Relaxed structures: P4mm BaTiO3(100) on P-3m1 La2O3(0001)

5 cells of BaTiO3(100) on 6 of La2O3(0001), with [010] along [11-20]; the film is strained by +1.0% and −1.3% in the plane and +0.5% along its normal. The learned potential PET-MAD placed the film on the substrate, for up to three pairs of terminations. DFT then relaxed up to 6 Å on each side of the interface, with the rest of the substrate held and the rest of the film rigid, and the same atoms of each slab alone.

The strained slab of P4mm BaTiO3(100) alone (25 Ba, 75 O and 25 Ti atoms), relaxed in r2SCAN+rVV10:
125
Lattice="3.9241 0 0 0 20.3902 0 0 0 32" pbc="T T F"
O 3.488 0.878 7.095
O 1.544 2.982 7.053
O 3.473 4.957 7.096
O 1.482 7.058 7.059
O 3.478 9.032 7.095
O 1.552 11.138 7.052
O 3.493 13.112 7.095
O 1.554 15.216 7.052
O 3.492 17.191 7.095
O 1.552 19.294 7.053
Ti 3.42 3.183 7.189
Ti 3.517 7.258 7.19
Ti 3.431 11.34 7.188
Ti 3.425 15.418 7.188
Ti 3.423 19.495 7.189
Ba 1.5 1.068 8.985
Ba 1.505 5.145 8.987
Ba 1.519 9.222 8.982
Ba 1.505 13.302 8.984
Ba 1.503 17.38 8.985
O 3.47 3.039 9.066
O 3.468 7.117 9.067
O 3.476 11.195 9.065
O 3.473 15.273 9.065
O 3.472 19.351 9.066
O 3.466 0.937 11.066
O 1.499 3.026 11.063
Ti 3.479 3.191 11.079
O 3.466 5.014 11.066
O 1.5 7.105 11.064
Ti 3.483 7.27 11.079
O 3.468 9.094 11.066
O 1.495 11.183 11.063
Ti 3.493 11.347 11.078
O 3.466 13.171 11.065
O 1.494 15.261 11.063
Ti 3.49 15.425 11.078
O 3.466 17.249 11.065
O 1.496 19.339 11.063
Ti 3.484 19.503 11.079
Ba 1.508 1.082 13.048
O 3.47 3.043 13.047
Ba 1.508 5.16 13.048
O 3.47 7.121 13.047
Ba 1.508 9.238 13.048
O 3.47 11.199 13.047
Ba 1.508 13.316 13.048
O 3.47 15.277 13.047
Ba 1.508 17.394 13.048
O 3.47 19.355 13.047
O 3.469 0.934 15.045
O 1.507 3.026 15.045
Ti 3.47 3.194 15.046
O 3.469 5.012 15.045
O 1.507 7.104 15.045
Ti 3.47 7.272 15.046
O 3.469 9.09 15.045
O 1.507 11.182 15.045
Ti 3.47 11.35 15.046
O 3.469 13.168 15.045
O 1.507 15.26 15.045
Ti 3.47 15.428 15.046
O 3.469 17.246 15.045
O 1.507 19.338 15.045
Ti 3.47 19.506 15.046
Ba 1.508 1.082 17.042
O 3.47 3.043 17.042
Ba 1.508 5.16 17.042
O 3.47 7.121 17.042
Ba 1.508 9.238 17.042
O 3.47 11.199 17.042
Ba 1.508 13.316 17.042
O 3.47 15.277 17.042
Ba 1.508 17.394 17.042
O 3.47 19.355 17.042
O 3.469 0.934 19.04
O 1.507 3.026 19.04
Ti 3.47 3.194 19.041
O 3.469 5.012 19.04
O 1.507 7.104 19.04
Ti 3.47 7.272 19.041
O 3.469 9.09 19.04
O 1.507 11.182 19.04
Ti 3.47 11.35 19.041
O 3.469 13.168 19.04
O 1.507 15.26 19.04
Ti 3.47 15.428 19.041
O 3.469 17.246 19.04
O 1.507 19.338 19.04
Ti 3.47 19.506 19.041
Ba 1.509 1.079 21.01
O 3.469 3.046 21.017
Ba 1.509 5.158 21.01
O 3.469 7.124 21.017
Ba 1.509 9.236 21.01
O 3.469 11.202 21.017
Ba 1.509 13.314 21.01
O 3.469 15.28 21.017
Ba 1.509 17.392 21.01
O 3.469 19.358 21.017
O 1.506 3.046 23.042
O 1.506 7.124 23.042
O 1.506 11.202 23.042
O 1.506 15.28 23.042
O 1.506 19.358 23.042
O 3.469 0.975 23.062
Ti 3.471 3.165 23.066
O 3.469 5.053 23.062
Ti 3.471 7.243 23.066
O 3.469 9.131 23.062
Ti 3.471 11.321 23.066
O 3.469 13.209 23.062
Ti 3.471 15.399 23.066
O 3.469 17.287 23.062
Ti 3.471 19.477 23.066
Ba 1.511 1.085 24.922
Ba 1.511 5.163 24.922
Ba 1.511 9.241 24.922
Ba 1.511 13.319 24.922
Ba 1.511 17.397 24.922
O 3.467 3.043 24.963
O 3.467 7.121 24.963
O 3.467 11.199 24.963
O 3.467 15.277 24.963
O 3.467 19.355 24.963

The interface (25 Ba, 36 La, 129 O and 25 Ti atoms), relaxed in r2SCAN+rVV10:
215
Lattice="3.9241 0 0 0 20.3902 0 0 0 50.4" pbc="T T F"
O 3.923 2.262 6.606
O 1.961 5.66 6.606
O 3.923 9.059 6.606
O 1.961 12.457 6.606
O 3.923 15.856 6.606
O 1.961 19.254 6.606
La 1.959 1.127 7.234
La 3.921 4.525 7.234
La 1.959 7.924 7.234
La 3.921 11.322 7.234
La 1.959 14.72 7.234
La 3.921 18.119 7.234
O 0.003 0.007 8.769
O 1.965 3.405 8.769
O 0.003 6.803 8.769
O 1.965 10.202 8.769
O 0.003 13.6 8.769
O 1.965 16.998 8.769
La 3.921 2.263 10.263
La 1.959 5.662 10.263
La 3.921 9.06 10.263
La 1.959 12.459 10.263
La 3.921 15.857 10.263
La 1.959 19.255 10.263
O 1.964 1.134 10.936
O 0.002 4.532 10.936
O 1.964 7.93 10.936
O 0.002 11.329 10.936
O 1.964 14.727 10.936
O 0.002 18.126 10.936
O 0 2.266 12.702
O 1.962 5.664 12.702
O 0 9.062 12.702
O 1.962 12.461 12.702
O 0 15.859 12.702
O 1.962 19.257 12.702
La 1.962 1.133 13.36
La 0 4.531 13.36
La 1.962 7.929 13.36
La 0 11.328 13.36
La 1.962 14.726 13.36
La 0 18.125 13.36
O 0 0 14.851
O 1.962 3.398 14.851
O 0 6.797 14.851
O 1.962 10.195 14.851
O 0 13.593 14.851
O 1.962 16.992 14.851
La 0 2.266 16.341
La 1.962 5.664 16.341
La 0 9.062 16.341
La 1.962 12.461 16.341
La 0 15.859 16.341
La 1.962 19.257 16.341
O 1.962 1.133 17
O 0 4.531 17
O 1.962 7.929 17
O 0 11.328 17
O 1.962 14.726 17
O 0 18.125 17
O 1.972 5.666 18.749
O 1.963 19.275 18.75
O 0.001 2.28 18.78
O 3.887 9.068 18.771
O 0.023 15.868 18.805
O 1.965 12.416 18.89
La 1.966 1.144 19.376
La 0.006 4.585 19.418
La 3.923 18.124 19.393
La 1.925 7.938 19.471
La 1.984 14.683 19.514
La 0.02 11.261 19.558
O 0.031 0.024 20.851
O 1.915 3.45 20.895
O 1.702 9.913 20.95
O 0.157 6.701 20.997
O 1.95 17.15 20.957
O 0.171 13.889 21.091
La 0.056 2.238 22.231
La 1.918 19.345 22.31
La 0.121 16.043 22.428
La 1.843 5.515 22.512
La 0.234 8.97 22.634
O 2.041 1.206 22.951
La 1.572 12.672 23.021
O 3.793 4.362 23.144
O 3.577 11.232 23.128
O 3.874 18.363 23.132
O 2.183 7.718 23.237
O 2.084 15.053 23.237
O 1.233 12.92 25.234
Ba 3.063 2.763 25.834
Ba 3.049 15.002 25.844
O 1.101 0.748 25.903
O 1.223 4.906 25.874
Ba 3.112 6.841 25.865
O 1.08 8.979 25.861
Ba 3.149 10.959 25.892
O 1.148 17.066 25.894
Ba 3.166 19.066 25.85
O 1.151 2.845 27.749
Ti 1.132 4.729 27.749
Ti 1.154 8.812 27.73
O 3.124 13.052 27.683
O 1.156 15.018 27.746
Ti 1.139 17.025 27.732
Ti 1.158 0.663 27.755
O 3.089 0.762 27.81
O 3.14 4.852 27.795
O 1.152 6.96 27.779
O 3.088 8.958 27.806
O 1.154 11.117 27.771
O 3.113 17.069 27.81
O 1.14 19.117 27.787
Ti 1.145 12.97 27.932
O 1.137 0.78 29.829
Ba 3.108 2.751 29.814
O 1.161 4.865 29.815
Ba 3.111 6.817 29.81
O 1.137 8.974 29.827
Ba 3.107 10.839 29.806
O 1.151 13.029 29.767
Ba 3.109 15.088 29.812
O 1.148 17.064 29.835
Ba 3.108 19.085 29.821
Ti 1.147 0.639 31.801
O 3.108 0.807 31.8
O 1.146 2.899 31.8
Ti 1.147 4.717 31.801
O 3.108 4.885 31.8
O 1.146 6.977 31.8
Ti 1.147 8.795 31.801
O 3.108 8.963 31.8
O 1.146 11.056 31.8
Ti 1.147 12.873 31.801
O 3.108 13.041 31.8
O 1.146 15.133 31.8
Ti 1.147 16.951 31.801
O 3.108 17.119 31.8
O 1.146 19.212 31.8
O 1.147 0.79 33.797
Ba 3.109 2.751 33.797
O 1.147 4.868 33.797
Ba 3.109 6.829 33.797
O 1.147 8.946 33.797
Ba 3.109 10.907 33.797
O 1.147 13.024 33.797
Ba 3.109 14.985 33.797
O 1.147 17.102 33.797
Ba 3.109 19.063 33.797
Ti 1.147 0.639 35.795
O 3.108 0.807 35.794
O 1.146 2.899 35.795
Ti 1.147 4.717 35.795
O 3.108 4.885 35.794
O 1.146 6.977 35.795
Ti 1.147 8.795 35.795
O 3.108 8.963 35.794
O 1.146 11.056 35.795
Ti 1.147 12.873 35.795
O 3.108 13.041 35.794
O 1.146 15.133 35.795
Ti 1.147 16.951 35.795
O 3.108 17.119 35.794
O 1.146 19.212 35.795
O 1.147 0.79 37.791
Ba 3.109 2.751 37.792
O 1.147 4.868 37.791
Ba 3.109 6.829 37.792
O 1.147 8.946 37.791
Ba 3.109 10.907 37.792
O 1.147 13.024 37.791
Ba 3.109 14.985 37.792
O 1.147 17.102 37.791
Ba 3.109 19.063 37.792
Ti 1.135 0.641 39.76
O 3.115 0.812 39.777
O 1.15 2.9 39.775
Ti 1.135 4.719 39.76
O 3.115 4.89 39.777
O 1.15 6.978 39.775
Ti 1.135 8.797 39.76
O 3.115 8.968 39.777
O 1.15 11.056 39.775
Ti 1.135 12.875 39.76
O 3.115 13.046 39.777
O 1.15 15.134 39.775
Ti 1.135 16.953 39.76
O 3.115 17.124 39.777
O 1.15 19.213 39.775
O 1.15 0.793 41.768
Ba 3.108 2.759 41.847
O 1.15 4.872 41.768
Ba 3.108 6.837 41.847
O 1.15 8.95 41.768
Ba 3.108 10.915 41.847
O 1.15 13.028 41.768
Ba 3.108 14.993 41.847
O 1.15 17.106 41.768
Ba 3.108 19.071 41.847
Ti 1.142 0.646 43.648
Ti 1.142 4.724 43.648
Ti 1.142 8.802 43.648
Ti 1.142 12.88 43.648
Ti 1.142 16.958 43.648
O 1.151 2.957 43.745
O 1.151 7.035 43.745
O 1.151 11.113 43.745
O 1.151 15.191 43.745
O 1.151 19.27 43.745
O 3.119 0.849 43.792
O 3.119 4.928 43.792
O 3.119 9.005 43.792
O 3.119 13.084 43.792
O 3.119 17.162 43.792

The strained slab of P4mm BaTiO3(100) alone (25 Ba, 75 O and 25 Ti atoms), relaxed in r2SCAN+rVV10:
125
Lattice="3.9241 0 0 0 20.3902 0 0 0 32" pbc="T T F"
O 1.15 0.788 7.038
O 1.149 4.866 7.038
O 1.148 8.944 7.038
O 1.149 13.022 7.038
O 1.149 17.1 7.038
Ba 3.108 2.749 7.081
Ba 3.11 6.827 7.081
Ba 3.109 10.905 7.081
Ba 3.108 14.983 7.081
Ba 3.107 19.061 7.081
Ti 1.144 0.667 8.939
O 1.149 2.857 8.948
Ti 1.146 4.745 8.939
O 1.148 6.935 8.948
Ti 1.148 8.823 8.939
O 1.148 11.013 8.948
Ti 1.145 12.901 8.939
O 1.148 15.091 8.948
Ti 1.145 16.979 8.939
O 1.148 19.169 8.948
O 3.112 0.784 8.963
O 3.111 4.862 8.963
O 3.11 8.94 8.963
O 3.111 13.018 8.963
O 3.111 17.096 8.963
O 1.149 0.785 10.981
Ba 3.11 2.756 10.995
O 1.148 4.863 10.981
Ba 3.11 6.834 10.995
O 1.148 8.941 10.981
Ba 3.11 10.912 10.995
O 1.148 13.019 10.981
Ba 3.109 14.99 10.994
O 1.148 17.098 10.981
Ba 3.109 19.068 10.995
Ti 1.149 0.638 12.966
O 3.11 0.806 12.965
O 1.147 2.898 12.965
Ti 1.149 4.716 12.966
O 3.11 4.884 12.965
O 1.147 6.976 12.965
Ti 1.149 8.794 12.966
O 3.11 8.962 12.965
O 1.147 11.054 12.965
Ti 1.149 12.872 12.966
O 3.11 13.04 12.965
O 1.147 15.132 12.965
Ti 1.149 16.95 12.966
O 3.11 17.118 12.965
O 1.147 19.21 12.965
O 1.148 0.789 14.962
Ba 3.111 2.75 14.962
O 1.148 4.867 14.962
Ba 3.111 6.828 14.962
O 1.148 8.945 14.962
Ba 3.111 10.906 14.962
O 1.148 13.023 14.962
Ba 3.111 14.984 14.962
O 1.148 17.101 14.962
Ba 3.111 19.062 14.962
Ti 1.149 0.638 16.96
O 3.11 0.806 16.959
O 1.147 2.898 16.959
Ti 1.149 4.716 16.96
O 3.11 4.884 16.959
O 1.147 6.976 16.959
Ti 1.149 8.794 16.96
O 3.11 8.962 16.959
O 1.147 11.054 16.959
Ti 1.149 12.872 16.96
O 3.11 13.04 16.959
O 1.147 15.132 16.959
Ti 1.149 16.95 16.96
O 3.11 17.118 16.959
O 1.147 19.21 16.959
O 1.148 0.789 18.956
Ba 3.111 2.75 18.956
O 1.148 4.867 18.956
Ba 3.111 6.828 18.956
O 1.148 8.945 18.956
Ba 3.111 10.906 18.956
O 1.148 13.023 18.956
Ba 3.111 14.984 18.956
O 1.148 17.101 18.956
Ba 3.111 19.062 18.956
Ti 1.136 0.64 20.925
O 3.116 0.811 20.942
O 1.151 2.899 20.94
Ti 1.136 4.718 20.925
O 3.116 4.889 20.942
O 1.151 6.977 20.94
Ti 1.136 8.796 20.925
O 3.116 8.967 20.942
O 1.151 11.055 20.94
Ti 1.136 12.874 20.925
O 3.116 13.045 20.942
O 1.151 15.133 20.94
Ti 1.136 16.952 20.925
O 3.116 17.123 20.942
O 1.151 19.211 20.94
O 1.151 0.792 22.933
O 1.151 4.87 22.933
O 1.151 8.948 22.933
O 1.151 13.026 22.933
O 1.151 17.105 22.933
Ba 3.11 2.758 23.012
Ba 3.11 6.836 23.012
Ba 3.11 10.914 23.012
Ba 3.11 14.992 23.012
Ba 3.11 19.07 23.012
Ti 1.144 0.644 24.813
Ti 1.144 4.722 24.813
Ti 1.144 8.8 24.813
Ti 1.144 12.879 24.813
Ti 1.144 16.957 24.813
O 1.153 2.956 24.91
O 1.153 7.034 24.91
O 1.153 11.112 24.91
O 1.153 15.19 24.91
O 1.153 19.268 24.91
O 3.12 0.848 24.957
O 3.12 4.926 24.957
O 3.12 9.004 24.957
O 3.12 13.082 24.957
O 3.12 17.16 24.957
